Relaxed structures from a DFT study of these cases:
- MoO2Cl2 adsorbed on a full inhibitor layer of pivalic acid (bound by tBuCOOH + OH* → C5H9O2* + H2O; 2.8 per nm²) on amorphous SiO2 with 4.1 OH per nm²
- the reaction O-H* + MoO2Cl2 → O-MoO2Cl* + HCl at a full inhibitor layer of pivalic acid (bound by tBuCOOH + OH* → C5H9O2* + H2O; 2.8 per nm²) on amorphous SiO2 with 4.1 OH per nm²
- the reaction [C5H9O2]* + MoO2Cl2 → Cl* + [C5H9O2]MoO2Cl at a full inhibitor layer of pivalic acid (bound by tBuCOOH + OH* → C5H9O2* + H2O; 2.8 per nm²) on amorphous SiO2 with 4.1 OH per nm²
- MoO2Cl2 adsorbed on a full inhibitor layer of pivalic acid (bound by tBuCOOH + OH* → C5H9O2* + H2O; 2.8 per nm²), less one molecule per cell, on amorphous SiO2 with 4.1 OH per nm²
- the reaction O-H* + MoO2Cl2 → O-MoO2Cl* + HCl at a full inhibitor layer of pivalic acid (bound by tBuCOOH + OH* → C5H9O2* + H2O; 2.8 per nm²), less one molecule per cell, on amorphous SiO2 with 4.1 OH per nm²
- the reaction [C5H9O2]* + MoO2Cl2 → Cl* + [C5H9O2]MoO2Cl at a full inhibitor layer of pivalic acid (bound by tBuCOOH + OH* → C5H9O2* + H2O; 2.8 per nm²), less one molecule per cell, on amorphous SiO2 with 4.1 OH per nm²

They can include metastable forms and reference structures, such as a clean host or a free molecule. Learned potentials proposed many of the starting structures, and made any amorphous part.

A slab (C15Cl2H36MoO65Si29), relaxed in r2SCAN+rVV10 with the first 34 atoms held:
148
Lattice="12.0481 0 0 -0.1842 12.0409 0 0 0 27.5" pbc="T T F"
H 6.495 8.504 6
H 1.397 2.37 6.221
H 5.891 4.253 6.189
H 11.44 11.547 6.235
O 0.269 11.591 6.618
O 0.771 2.226 6.933
O 8.161 3.645 7.092
H 10.633 4.226 7.212
Si 6.606 3.958 7.436
Si 6.571 8.685 7.449
Si 0.771 0.764 7.654
O 7.192 10.182 7.743
H 2.94 4.14 7.884
Si 9.444 3.98 8.027
O 5.941 2.668 8.148
O 7.549 7.546 8.092
O 5.076 8.57 8.086
O 2.237 0.405 8.21
O 6.488 5.182 8.481
O 9.145 0.083 8.704
O 11.695 0.874 8.784
O 9.067 5.368 8.81
O 3.884 10.753 8.875
O 9.703 2.679 8.951
Si 7.654 6.183 8.968
Si 7.948 10.878 9
Si 3.326 0.06 9.347
Si 10.2 1.178 9.301
Si 4.285 9.267 9.312
O 8.806 9.659 9.647
O 2.968 8.441 9.835
O 6.863 11.426 10.101
O 5.329 9.28 10.562
O 2.308 11.819 10.685
Si 3.001 4.287 9.333
O 2.943 5.878 9.501
O 4.47 1.168 9.662
Si 5.362 2.52 9.671
O 4.386 3.759 9.984
O 1.805 3.522 10.121
O 7.308 6.448 10.523
Si 2.827 7.03 10.599
O 6.527 2.617 10.818
O 10.342 1.097 10.903
Si 9.206 9.47 11.21
O 1.406 6.831 11.357
O 10.69 10.002 11.474
O 11.742 3.274 11.564
O 4.141 7.033 11.567
Si 1.316 3.302 11.655
O 9.008 7.962 11.723
Si 7.104 11.483 11.701
O 9.042 3.171 11.788
Si 10.461 2.365 11.916
Si 4.966 8.398 11.915
Si 7.607 2.433 12.017
Si 7.658 7.088 11.956
Si 2.019 0.284 12.143
O 7.95 0.853 12.076
O 8.179 10.354 12.103
O 1.961 1.913 12.229
O 0.337 11.796 12.379
O 6.412 7.987 12.512
O 1.76 4.575 12.573
O 5.85 11.287 12.699
Si 1.225 6.099 12.813
Si 11.441 10.567 12.789
O 3.975 9.249 12.864
O 7.96 5.977 13.076
O 0.269 9.322 13.315
O 2.782 11.627 13.263
O 10.734 1.796 13.395
O 7.127 2.759 13.535
O 11.796 6.029 13.481
O 1.991 7.187 13.773
O 10.343 11.199 13.839
Cl 4.84 4.944 14.023
Si 3.374 10.28 13.961
H 7.873 10.113 14.187
Si 5.961 11.258 14.347
Si 10.292 0.66 14.435
Si 1.17 8.476 14.379
Si 8.472 6.015 14.605
O 9.75 7.003 14.736
Si 7.387 1.838 14.85
O 7.203 10.351 14.839
O 6.228 0.724 14.897
O 8.791 1.019 14.898
O 2.273 9.537 14.893
O 4.582 10.684 14.942
O 8.858 4.528 15.048
Si 11.292 6.539 14.973
O 2.164 4.58 15.36
O 0.105 7.86 15.422
O 7.293 6.691 15.542
O 11.316 0.659 15.737
H 2.156 2.022 15.793
H 1.82 0.291 16.025
H 8.86 4.334 16.012
Mo 3.679 4.983 15.982
H 11.285 4.542 16.117
O 7.182 2.689 16.217
O 11.478 5.493 16.166
O 10.969 2.794 16.261
C 11.607 1.778 16.434
C 1.955 1.246 16.534
C 6.713 6.47 16.718
O 5.729 5.758 16.809
H 6.829 9.143 16.886
O 4.037 3.675 16.972
H 9.062 8.012 16.972
Cl 3.051 6.867 17.13
H 7.815 0.106 17.163
H 2.827 1.174 17.187
C 0.719 1.595 17.384
C 7.75 2.879 17.42
H 5.569 1.196 17.535
H 1.126 3.726 17.502
O 8.448 3.851 17.611
H 9.28 6.461 17.805
C 8.762 7.423 17.838
C 6.555 8.627 17.807
H 0.059 11.542 17.795
C 7.245 7.248 17.902
H 5.469 8.529 17.853
H 9.262 0.73 17.974
C 8.191 0.547 18.087
C 0.934 2.886 18.168
C 0.409 0.431 18.338
C 5.927 1.55 18.502
C 7.434 1.833 18.472
H 9.093 7.948 18.736
H 6.885 9.229 18.657
H 5.361 2.445 18.764
H 1.792 2.768 18.832
H 0.055 3.129 18.769
H 7.87 11.856 18.886
H 1.259 0.293 19.009
H 11.578 0.644 18.951
C 6.832 6.547 19.197
H 5.73 0.78 19.251
H 7.299 5.564 19.266
H 5.75 6.426 19.253
C 7.921 2.327 19.832
H 8.994 2.525 19.821
H 7.162 7.146 20.047
H 7.412 3.247 20.122
H 7.713 1.567 20.586

A slab (C15H36O63Si29), relaxed in r2SCAN+rVV10 with the first 34 atoms held:
143
Lattice="12.0481 0 0 -0.1842 12.0409 0 0 0 27.5" pbc="T T F"
H 6.495 8.504 6
H 1.397 2.37 6.221
H 5.891 4.253 6.189
H 11.44 11.547 6.235
O 0.269 11.591 6.618
O 0.771 2.226 6.933
O 8.161 3.645 7.092
H 10.633 4.226 7.212
Si 6.606 3.958 7.436
Si 6.571 8.685 7.449
Si 0.771 0.764 7.654
O 7.192 10.182 7.743
H 2.94 4.14 7.884
Si 9.444 3.98 8.027
O 5.941 2.668 8.148
O 7.549 7.546 8.092
O 5.076 8.57 8.086
O 2.237 0.405 8.21
O 6.488 5.182 8.481
O 9.145 0.083 8.704
O 11.695 0.874 8.784
O 9.067 5.368 8.81
O 3.884 10.753 8.875
O 9.703 2.679 8.951
Si 7.654 6.183 8.968
Si 7.948 10.878 9
Si 3.326 0.06 9.347
Si 10.2 1.178 9.301
Si 4.285 9.267 9.312
O 8.806 9.659 9.647
O 2.968 8.441 9.835
O 6.863 11.426 10.101
O 5.329 9.28 10.562
O 2.308 11.819 10.685
Si 3.02 4.306 9.333
O 3.019 5.9 9.477
O 4.469 1.163 9.658
Si 5.363 2.512 9.666
O 4.389 3.748 9.986
O 1.809 3.616 10.162
O 7.312 6.457 10.519
Si 2.849 7.028 10.592
O 6.53 2.591 10.804
O 10.35 1.108 10.9
Si 9.188 9.472 11.214
O 1.412 6.795 11.31
O 11.73 3.3 11.545
O 10.66 10.039 11.472
O 4.132 7.045 11.596
Si 1.299 3.341 11.676
O 9.016 7.964 11.73
Si 7.101 11.492 11.704
O 9.031 3.182 11.758
Si 10.452 2.388 11.9
Si 4.984 8.399 11.926
Si 7.611 2.425 12
Si 7.682 7.062 11.963
Si 1.996 0.308 12.123
O 7.984 0.848 12.065
O 8.143 10.333 12.108
O 1.956 1.939 12.211
O 0.304 11.851 12.348
O 6.423 7.949 12.524
O 1.688 4.588 12.668
O 5.847 11.343 12.713
Si 1.164 6.137 12.784
Si 11.416 10.621 12.773
O 4.015 9.271 12.884
O 8.046 5.923 13.027
O 2.74 11.634 13.247
O 0.269 9.387 13.283
O 10.727 1.835 13.383
O 11.706 6.15 13.391
O 7.114 2.741 13.507
O 1.934 7.213 13.751
O 10.329 11.243 13.838
Si 3.364 10.305 13.952
H 7.796 10.045 14.205
Si 1.131 8.516 14.35
Si 10.314 0.707 14.44
Si 5.95 11.296 14.364
O 5.642 5.019 14.62
Si 8.518 5.784 14.566
O 9.101 4.298 14.796
O 6.277 0.746 14.946
H 2.127 1.387 14.932
Si 7.413 1.883 14.851
O 9.695 6.854 14.914
O 2.263 9.544 14.876
O 7.15 10.338 14.856
O 4.539 10.776 14.941
O 8.834 1.083 14.962
Si 11.288 6.549 14.95
H 4.383 7.824 15.262
H 2.036 3.109 15.359
O 0.041 7.919 15.379
C 6.01 5.742 15.507
O 7.293 6.195 15.596
O 11.446 0.711 15.661
H 9.224 4.064 15.74
H 3.306 5.588 15.671
C 2.195 2.103 15.751
H 11.513 4.528 16.037
O 11.779 5.466 16.02
C 11.873 1.851 16.237
H 3.21 2.05 16.153
O 7.177 2.787 16.183
O 11.201 2.857 16.171
C 4.871 7.769 16.236
H 5.796 8.344 16.198
C 3.813 5.53 16.635
C 5.129 6.302 16.609
H 1.283 11.654 16.608
C 1.196 1.761 16.875
H 3.982 4.475 16.86
H 4.202 8.226 16.97
H 7.595 0.233 17.398
C 1.483 0.356 17.405
C 7.82 2.937 17.364
H 3.154 5.948 17.398
H 5.425 1.507 17.477
O 8.769 3.676 17.459
H 1.118 3.808 17.621
H 2.476 0.345 17.859
C 1.303 2.8 17.992
C 5.836 6.218 17.964
H 6.756 6.8 17.971
H 0.758 0.059 18.165
H 6.087 5.184 18.214
C 7.889 0.707 18.336
H 8.979 0.763 18.372
C 5.732 1.987 18.407
H 2.31 2.766 18.412
C 7.256 2.104 18.499
H 5.253 2.967 18.466
H 5.172 6.6 18.742
H 0.59 2.594 18.793
H 7.55 0.07 19.156
H 5.37 1.384 19.243
C 7.678 2.715 19.833
H 8.762 2.795 19.902
H 7.259 3.715 19.956
H 7.318 2.087 20.65

A slab (C15H36O63Si29), relaxed in r2SCAN+rVV10 with the first 34 atoms held:
143
Lattice="12.0481 0 0 -0.1842 12.0409 0 0 0 27.5" pbc="T T F"
H 6.495 8.504 6
H 1.397 2.37 6.221
H 5.891 4.253 6.189
H 11.44 11.547 6.235
O 0.269 11.591 6.618
O 0.771 2.226 6.933
O 8.161 3.645 7.092
H 10.633 4.226 7.212
Si 6.606 3.958 7.436
Si 6.571 8.685 7.449
Si 0.771 0.764 7.654
O 7.192 10.182 7.743
H 2.94 4.14 7.884
Si 9.444 3.98 8.027
O 5.941 2.668 8.148
O 7.549 7.546 8.092
O 5.076 8.57 8.086
O 2.237 0.405 8.21
O 6.488 5.182 8.481
O 9.145 0.083 8.704
O 11.695 0.874 8.784
O 9.067 5.368 8.81
O 3.884 10.753 8.875
O 9.703 2.679 8.951
Si 7.654 6.183 8.968
Si 7.948 10.878 9
Si 3.326 0.06 9.347
Si 10.2 1.178 9.301
Si 4.285 9.267 9.312
O 8.806 9.659 9.647
O 2.968 8.441 9.835
O 6.863 11.426 10.101
O 5.329 9.28 10.562
O 2.308 11.819 10.685
Si 3.006 4.304 9.335
O 2.993 5.897 9.485
O 4.469 1.166 9.66
Si 5.358 2.518 9.666
O 4.381 3.753 9.984
O 1.802 3.602 10.167
O 7.316 6.464 10.516
Si 2.843 7.031 10.597
O 6.517 2.616 10.813
O 10.334 1.098 10.897
Si 9.195 9.483 11.213
O 1.412 6.808 11.331
O 10.672 10.042 11.462
O 11.726 3.283 11.553
O 4.138 7.037 11.591
Si 1.295 3.33 11.685
O 9.024 7.975 11.733
Si 7.096 11.492 11.706
O 9.027 3.177 11.764
Si 10.445 2.373 11.9
Si 4.992 8.392 11.924
Si 7.599 2.438 12.008
Si 7.7 7.061 11.959
Si 2.009 0.305 12.131
O 7.949 0.861 12.073
O 8.162 10.354 12.109
O 1.968 1.938 12.225
O 0.315 11.851 12.346
O 6.43 7.934 12.52
O 1.685 4.586 12.666
O 5.847 11.321 12.719
Si 1.157 6.131 12.795
Si 11.445 10.604 12.76
O 4.019 9.254 12.888
O 8.089 5.899 12.989
O 0.319 9.369 13.228
O 2.752 11.624 13.249
O 10.718 1.779 13.36
O 11.697 6.148 13.399
O 7.102 2.766 13.524
O 1.929 7.187 13.782
O 10.383 11.198 13.864
Si 3.37 10.291 13.954
Si 1.133 8.511 14.341
H 7.846 10.109 14.262
Si 10.325 0.67 14.433
Si 5.947 11.29 14.371
H 4.757 5.486 14.543
Si 8.553 5.727 14.533
O 9.178 4.258 14.702
Si 7.429 1.849 14.835
O 6.251 0.756 14.929
O 8.813 0.995 14.886
O 9.677 6.835 14.933
O 2.265 9.533 14.877
O 7.141 10.335 14.878
O 4.542 10.757 14.948
Si 11.281 6.564 14.957
H 5.387 7.833 15.168
O 7.149 6.044 15.323
O 0.002 7.963 15.355
O 11.913 2.897 15.595
H 9.414 3.924 15.599
C 4.421 5.29 15.562
H 3.349 5.493 15.616
O 11.338 0.746 15.74
H 2.597 1.196 15.785
H 4.582 4.231 15.785
H 11.817 4.544 15.884
O 11.777 5.504 16.045
C 0.001 1.825 16.135
O 7.309 2.706 16.225
C 5 7.658 16.172
H 3.943 7.927 16.193
H 1.532 11.76 16.235
C 6.629 5.827 16.549
C 2.107 0.667 16.607
C 5.152 6.185 16.578
H 5.533 8.319 16.858
H 2.071 3.391 16.97
O 9.346 3.087 17.073
C 0.992 1.522 17.237
C 8.203 2.727 17.246
H 2.864 0.448 17.364
O 7.282 5.398 17.467
H 7.337 0.21 17.629
C 1.569 2.835 17.763
H 5.598 2.037 17.924
C 4.58 5.966 17.973
H 3.543 6.307 17.994
H 11.793 11.821 18.006
H 0.787 3.474 18.176
H 4.591 4.91 18.244
H 8.978 0.426 18.268
C 7.923 0.649 18.44
C 0.305 0.739 18.361
H 2.296 2.622 18.549
C 7.681 2.171 18.55
C 6.191 2.444 18.743
H 5.145 6.517 18.726
H 11.521 1.309 18.779
H 6.011 3.516 18.811
H 1.026 0.554 19.159
H 7.617 0.177 19.375
H 9.551 2.55 19.59
H 5.864 1.976 19.674
C 8.488 2.76 19.705
H 8.358 3.842 19.746
H 8.145 2.328 20.646

A slab (C15Cl2H36MoO65Si29), relaxed in r2SCAN+rVV10 with the first 34 atoms held:
148
Lattice="12.0481 0 0 -0.1842 12.0409 0 0 0 27.5" pbc="T T F"
H 6.495 8.504 6
H 1.397 2.37 6.221
H 5.891 4.253 6.189
H 11.44 11.547 6.235
O 0.269 11.591 6.618
O 0.771 2.226 6.933
O 8.161 3.645 7.092
H 10.633 4.226 7.212
Si 6.606 3.958 7.436
Si 6.571 8.685 7.449
Si 0.771 0.764 7.654
O 7.192 10.182 7.743
H 2.94 4.14 7.884
Si 9.444 3.98 8.027
O 5.941 2.668 8.148
O 7.549 7.546 8.092
O 5.076 8.57 8.086
O 2.237 0.405 8.21
O 6.488 5.182 8.481
O 9.145 0.083 8.704
O 11.695 0.874 8.784
O 9.067 5.368 8.81
O 3.884 10.753 8.875
O 9.703 2.679 8.951
Si 7.654 6.183 8.968
Si 7.948 10.878 9
Si 3.326 0.06 9.347
Si 10.2 1.178 9.301
Si 4.285 9.267 9.312
O 8.806 9.659 9.647
O 2.968 8.441 9.835
O 6.863 11.426 10.101
O 5.329 9.28 10.562
O 2.308 11.819 10.685
Si 3.008 4.305 9.327
O 3.031 5.898 9.473
O 4.472 1.161 9.661
Si 5.357 2.517 9.668
O 4.37 3.742 9.987
O 1.785 3.612 10.135
O 7.317 6.458 10.524
Si 2.847 7.027 10.583
O 6.501 2.632 10.829
O 10.336 1.107 10.897
Si 9.21 9.47 11.203
O 1.396 6.788 11.271
O 10.704 10.001 11.424
O 11.713 3.313 11.536
O 4.12 7.052 11.605
O 9.013 3.188 11.741
Si 1.284 3.339 11.654
O 9.02 7.965 11.735
Si 7.122 11.474 11.723
Si 10.435 2.396 11.883
Si 4.974 8.413 11.927
Si 7.592 2.443 12.014
Si 7.678 7.082 11.967
Si 1.99 0.318 12.114
O 7.934 0.869 12.059
O 8.22 10.371 12.094
O 1.939 1.944 12.193
O 0.304 11.837 12.317
O 6.408 7.952 12.524
O 1.717 4.584 12.626
Si 1.173 6.121 12.742
Si 11.453 10.581 12.723
O 5.94 11.251 12.811
O 3.999 9.295 12.868
O 8.011 5.946 13.052
O 2.721 11.655 13.243
O 10.714 1.801 13.341
O 0.271 9.338 13.254
O 11.727 6.104 13.372
O 7.137 2.77 13.547
O 1.948 7.196 13.698
O 10.393 11.193 13.829
Si 3.343 10.325 13.938
Si 1.149 8.484 14.322
Si 10.341 0.677 14.401
O 9.293 4.214 14.53
Si 8.634 5.677 14.516
Si 5.94 11.299 14.465
H 4.282 7.35 14.725
O 8.817 0.932 14.838
Si 7.466 1.834 14.849
H 4.875 4.893 14.791
O 2.248 9.539 14.847
O 6.247 0.795 14.948
Si 11.346 6.481 14.942
O 9.746 6.776 14.933
O 4.478 10.826 14.941
H 9.928 10.093 15.24
O 7.04 10.356 15.17
H 9.621 3.82 15.367
O 0.088 7.857 15.361
O 0.177 2.791 15.474
O 7.344 5.699 15.567
O 11.365 0.736 15.69
H 11.958 4.435 15.789
C 4.235 7.361 15.814
C 4.799 4.933 15.88
H 2.769 1.472 16.011
O 11.795 5.373 16.003
C 6.593 6.704 16.018
C 0.119 1.749 16.086
H 3.214 7.101 16.102
O 7.043 7.837 16.088
H 3.762 4.727 16.152
H 4.452 8.36 16.182
H 1.856 11.899 16.158
O 7.437 2.678 16.267
H 5.429 4.147 16.292
C 5.178 6.316 16.411
Cl 9.843 9.652 16.462
C 2.266 0.782 16.691
O 9.588 2.931 16.84
Mo 7.094 9.985 17.084
C 8.422 2.835 17.173
C 0.983 1.405 17.28
H 1.827 3.408 17.373
H 2.952 0.537 17.504
O 5.465 9.918 17.494
O 7.561 11.514 17.63
H -0.045 11.484 17.709
C 5.057 6.365 17.943
C 1.319 2.697 18.025
C 0.3 0.399 18.206
H 5.84 3.238 18.234
H 4.014 6.171 18.205
H 7.704 5.137 18.283
H 5.331 7.346 18.331
H 0.415 3.176 18.406
H 5.673 5.61 18.429
H 11.38 0.768 18.548
H 6.334 1.565 18.523
C 7.973 2.982 18.612
C 6.509 2.603 18.812
Cl 7.971 8.654 18.794
H 1.974 2.469 18.867
H 9.293 4.69 18.905
C 8.228 4.462 18.961
H 0.933 0.23 19.079
H 8.744 1.047 19.248
H 9.92 2.375 19.359
C 8.873 2.103 19.489
H 6.255 2.713 19.868
H 7.876 4.659 19.975
H 8.604 2.257 20.535

A slab (C15ClH35MoO65Si29), relaxed in r2SCAN+rVV10 with the first 34 atoms held:
146
Lattice="12.0481 0 0 -0.1842 12.0409 0 0 0 27.5" pbc="T T F"
H 6.495 8.504 6
H 1.397 2.37 6.221
H 5.891 4.253 6.189
H 11.44 11.547 6.235
O 0.269 11.591 6.618
O 0.771 2.226 6.933
O 8.161 3.645 7.092
H 10.633 4.226 7.212
Si 6.606 3.958 7.436
Si 6.571 8.685 7.449
Si 0.771 0.764 7.654
O 7.192 10.182 7.743
H 2.94 4.14 7.884
Si 9.444 3.98 8.027
O 5.941 2.668 8.148
O 7.549 7.546 8.092
O 5.076 8.57 8.086
O 2.237 0.405 8.21
O 6.488 5.182 8.481
O 9.145 0.083 8.704
O 11.695 0.874 8.784
O 9.067 5.368 8.81
O 3.884 10.753 8.875
O 9.703 2.679 8.951
Si 7.654 6.183 8.968
Si 7.948 10.878 9
Si 3.326 0.06 9.347
Si 10.2 1.178 9.301
Si 4.285 9.267 9.312
O 8.806 9.659 9.647
O 2.968 8.441 9.835
O 6.863 11.426 10.101
O 5.329 9.28 10.562
O 2.308 11.819 10.685
Si 3.005 4.302 9.331
O 3.01 5.896 9.48
O 4.472 1.163 9.661
Si 5.358 2.518 9.667
O 4.374 3.747 9.986
O 1.791 3.6 10.145
O 7.315 6.456 10.524
Si 2.845 7.029 10.588
O 6.51 2.634 10.82
O 10.34 1.104 10.896
Si 9.2 9.472 11.211
O 1.407 6.8 11.304
O 10.69 10.002 11.442
O 11.72 3.307 11.549
O 4.124 7.048 11.602
Si 1.29 3.331 11.667
O 9.015 7.964 11.736
Si 7.116 11.482 11.713
O 9.026 3.18 11.755
Si 10.446 2.382 11.897
Si 4.977 8.407 11.925
Si 7.598 2.444 12.007
Si 7.678 7.076 11.966
Si 1.992 0.306 12.121
O 7.938 0.87 12.056
O 8.19 10.362 12.096
O 1.943 1.934 12.205
O 0.314 11.814 12.33
O 6.408 7.943 12.526
O 1.725 4.579 12.636
Si 11.447 10.567 12.747
Si 1.187 6.118 12.768
O 5.893 11.297 12.766
O 4.005 9.283 12.878
O 8.013 5.931 13.044
O 0.295 9.322 13.237
O 2.74 11.648 13.247
O 10.74 1.778 13.349
O 11.737 6.104 13.389
O 7.116 2.774 13.533
O 1.956 7.182 13.747
O 10.398 11.174 13.847
Si 3.347 10.314 13.945
Si 1.144 8.485 14.335
Si 10.337 0.645 14.398
Si 5.924 11.325 14.411
O 9.305 4.183 14.51
Si 8.644 5.645 14.5
H 4.712 5.1 14.738
O 8.808 0.946 14.795
Si 7.463 1.841 14.83
O 6.243 0.796 14.95
O 9.742 6.747 14.934
H 4.276 7.615 14.89
O 2.248 9.541 14.861
O 4.502 10.799 14.948
Si 11.347 6.488 14.954
O 7.092 10.375 15.004
H 9.637 3.793 15.347
O 0.06 7.882 15.371
O 0.149 2.776 15.539
O 7.35 5.648 15.56
O 11.32 0.724 15.721
H 11.952 4.446 15.818
C 4.717 5.076 15.83
O 7.092 7.835 15.84
C 6.627 6.71 15.919
O 11.814 5.39 16.021
C 4.307 7.539 15.976
H 2.729 1.515 16.11
C 0.072 1.724 16.133
H 5.325 4.23 16.148
H 3.689 4.915 16.165
H 1.85 11.922 16.174
O 7.43 2.675 16.255
H 3.295 7.322 16.322
C 5.224 6.398 16.409
H 4.62 8.492 16.396
C 2.228 0.787 16.751
O 9.578 2.929 16.842
Mo 7.605 9.984 16.791
C 8.411 2.824 17.165
C 0.919 1.357 17.334
O 8.12 11.522 17.262
H 1.716 3.373 17.515
Cl 9.423 8.781 17.473
H 2.901 0.523 17.569
H -0.073 11.403 17.672
O 6.283 9.705 17.794
C 5.249 6.347 17.947
C 1.211 2.629 18.131
C 0.241 0.302 18.208
H 5.841 3.282 18.182
H 7.837 5.123 18.325
H 5.829 5.504 18.317
H 4.222 6.229 18.298
H 5.65 7.272 18.363
H 11.306 0.635 18.542
H 6.266 1.596 18.479
H 0.288 3.075 18.507
C 7.956 2.947 18.605
C 6.475 2.626 18.776
H 1.851 2.386 18.981
C 8.284 4.399 19.007
H 9.362 4.558 18.999
H 0.859 0.114 19.087
H 8.627 0.958 19.193
H 9.862 2.221 19.35
C 8.801 1.999 19.465
H 6.2 2.742 19.826
H 7.903 4.592 20.011
H 8.531 2.14 20.513

A slab (C15Cl2H36MoO65Si29), relaxed in r2SCAN+rVV10 with the first 34 atoms held:
148
Lattice="12.0481 0 0 -0.1842 12.0409 0 0 0 27.5" pbc="T T F"
H 6.495 8.504 6
H 1.397 2.37 6.221
H 5.891 4.253 6.189
H 11.44 11.547 6.235
O 0.269 11.591 6.618
O 0.771 2.226 6.933
O 8.161 3.645 7.092
H 10.633 4.226 7.212
Si 6.606 3.958 7.436
Si 6.571 8.685 7.449
Si 0.771 0.764 7.654
O 7.192 10.182 7.743
H 2.94 4.14 7.884
Si 9.444 3.98 8.027
O 5.941 2.668 8.148
O 7.549 7.546 8.092
O 5.076 8.57 8.086
O 2.237 0.405 8.21
O 6.488 5.182 8.481
O 9.145 0.083 8.704
O 11.695 0.874 8.784
O 9.067 5.368 8.81
O 3.884 10.753 8.875
O 9.703 2.679 8.951
Si 7.654 6.183 8.968
Si 7.948 10.878 9
Si 3.326 0.06 9.347
Si 10.2 1.178 9.301
Si 4.285 9.267 9.312
O 8.806 9.659 9.647
O 2.968 8.441 9.835
O 6.863 11.426 10.101
O 5.329 9.28 10.562
O 2.308 11.819 10.685
Si 3.012 4.306 9.332
O 3.003 5.9 9.475
O 4.466 1.166 9.656
Si 5.355 2.516 9.66
O 4.385 3.754 9.985
O 1.807 3.606 10.158
O 7.35 6.425 10.547
Si 2.84 7.029 10.59
O 6.529 2.6 10.787
O 10.345 1.11 10.896
Si 9.18 9.473 11.223
O 1.404 6.799 11.313
O 11.736 3.309 11.547
O 10.646 10.042 11.514
O 4.128 7.039 11.59
O 9.031 3.207 11.707
Si 1.306 3.343 11.68
Si 7.094 11.511 11.694
O 9.003 7.968 11.761
Si 10.446 2.404 11.876
Si 4.973 8.4 11.921
Si 7.617 2.449 11.974
Si 7.675 7.057 12.001
Si 1.99 0.307 12.127
O 7.966 0.869 12.078
O 8.133 10.348 12.103
O 1.958 1.94 12.213
O 0.293 11.863 12.36
O 6.408 7.952 12.52
O 1.721 4.595 12.654
O 5.809 11.352 12.654
Si 1.19 6.142 12.795
Si 11.392 10.65 12.814
O 4.002 9.273 12.87
O 7.981 5.976 13.163
O 2.737 11.637 13.249
O 0.252 9.426 13.34
O 10.664 1.845 13.351
O 7.126 2.827 13.469
O 11.755 6.116 13.451
O 1.949 7.245 13.737
Si 3.377 10.312 13.947
O 10.295 11.289 13.866
H 7.844 10.185 14.067
Si 5.951 11.331 14.301
Si 1.153 8.541 14.366
Si 10.278 0.767 14.46
Si 8.555 5.858 14.674
O 6.247 0.791 14.837
Si 7.364 1.945 14.823
O 7.212 10.438 14.751
O 9.055 4.341 14.911
O 9.772 6.893 14.928
O 2.297 9.552 14.887
O 4.572 10.777 14.912
O 8.801 1.182 14.987
H 2.631 1.594 15.043
Si 11.359 6.558 15.003
O 0.095 7.935 15.417
O 11.779 2.985 15.552
O 11.432 0.797 15.655
H 2.372 3.237 15.66
O 7.371 6.403 15.697
H 5.903 8.419 15.661
H 9.416 4.089 15.776
C 2.51 2.194 15.947
H 11.822 4.528 15.933
C 0.081 1.905 15.973
O 11.748 5.49 16.117
H 8.488 8.787 16.1
H 1.471 11.644 16.299
Cl 6.757 3.076 16.387
H 3.431 2.114 16.529
C 5.753 8.428 16.738
C 1.331 1.694 16.804
C 7.377 6.564 17.03
H 4.894 7.799 16.984
H 5.525 9.45 17.042
C 1.55 0.233 17.183
C 8.232 8.821 17.155
H 8.003 9.854 17.415
O 9.764 2.593 17.527
C 6.999 7.951 17.488
H 7.656 0.288 17.669
H 9.096 8.495 17.739
H 10.171 0.028 17.769
H 2.47 0.15 17.765
H 1.076 3.626 17.786
O 7.718 5.651 17.765
H 0.544 11.882 17.781
C 1.216 2.578 18.055
Cl 4.879 5 18.372
C 9.11 2.419 18.529
H 2.137 2.492 18.634
C 7.633 0.456 18.749
H 0.378 2.272 18.683
C 10.109 0.155 18.849
H 6.773 1.077 18.995
C 6.763 8.008 18.993
O 8.45 3.443 19.089
H 11.062 0.551 19.202
C 8.956 1.075 19.239
H 7.32 11.531 19.242
H 5.892 7.426 19.29
H 6.581 9.048 19.271
H 9.776 11.217 19.308
Mo 6.785 4.284 19.491
H 7.626 7.649 19.552
O 6.016 3.007 20.276
O 7.108 5.383 20.714
C 8.92 1.258 20.759
H 8.043 1.816 21.082
H 9.813 1.776 21.114
H 8.889 0.275 21.233
